Relaxed point defects in Au2O3 (Fdd2)

Each is one defect in a periodic cell, named by the atoms that it adds and removes. Nearby atoms may have rearranged, and its site needn't be the most stable one. Unless it was free, the lattice is the bulk crystal's, which may come from another functional.

One O vacancy (Au32O47), relaxed in r2SCAN:
79
Lattice="0 10.5354 0 -6.4337 -5.2677 -7.8186 0 0 15.6371" pbc="T T T"
O -5.368 -2.451 -6.381
Au -5.854 1.434 -5.848
O -5.4 2.952 -4.494
Au -5.871 -4.074 -3.964
O -4.254 5.378 -3.458
Au -3.819 -1.239 -2.949
Au -2.645 6.482 -2.94
O -5.381 -2.412 -2.497
O -3.211 2.63 -2.229
Au -5.851 1.404 -1.99
O -4.265 0.202 -1.533
O -2.15 5.063 -1.51
Au -2.624 1.228 -0.999
Au -3.797 4.029 -0.992
O -5.385 2.831 -0.559
O -1.049 2.438 -0.54
O -3.2 7.895 -0.259
Au -5.841 -3.866 -0.034
Au -0.588 9.131 -0.007
O -2.156 -0.194 0.445
O -4.268 5.46 0.43
O 0 5.268 0.774
Au -3.802 -1.234 0.961
Au -2.625 6.489 0.974
O -5.37 -2.445 1.4
O -1.065 7.719 1.437
O -3.229 2.637 1.66
Au -5.862 1.406 1.925
Au -0.58 3.834 1.97
O -4.3 0.195 2.381
O -2.159 5.051 2.401
Au -2.665 1.231 2.897
Au -3.809 4.033 2.91
O -1.034 2.316 3.325
O -5.39 2.828 3.358
O -3.157 7.935 3.644
Au -5.838 -3.864 3.887
Au -0.562 9.342 3.854
O -4.265 5.471 4.334
O -2.179 -0.11 4.36
O 0 5.268 4.596
Au -3.789 -1.215 4.879
Au -2.615 6.507 4.869
O -5.359 -2.438 5.316
O -1.053 7.68 5.322
O -3.222 2.637 5.589
Au -5.86 1.407 5.848
Au -0.583 3.864 5.828
O -4.284 0.205 6.309
O -2.169 5.066 6.286
O 0 0 6.556
Au -2.636 1.238 6.827
Au -3.81 4.04 6.82
O -1.049 2.437 7.259
O -5.385 2.83 7.278
O -3.233 -2.628 7.56
Au -5.846 -3.863 7.811
Au -0.592 9.134 7.784
O -2.166 -0.192 8.248
O -4.278 5.462 8.264
O 0 5.268 8.509
Au -3.808 -1.221 8.792
Au -2.631 6.501 8.779
O -1.064 7.713 9.219
O -3.205 2.631 9.479
Au -0.572 3.861 9.743
O -4.275 0.217 10.22
O -2.133 5.073 10.2
O 0 0 10.48
Au -2.624 1.234 10.729
Au -3.769 4.037 10.716
O -1.044 2.44 11.176
O -3.277 -2.668 11.463
Au -0.595 9.131 11.706
O -2.169 -0.204 12.153
O 0 5.268 12.436
O -1.075 7.705 13.135
Au -0.573 3.86 13.667
O 0 0 14.398
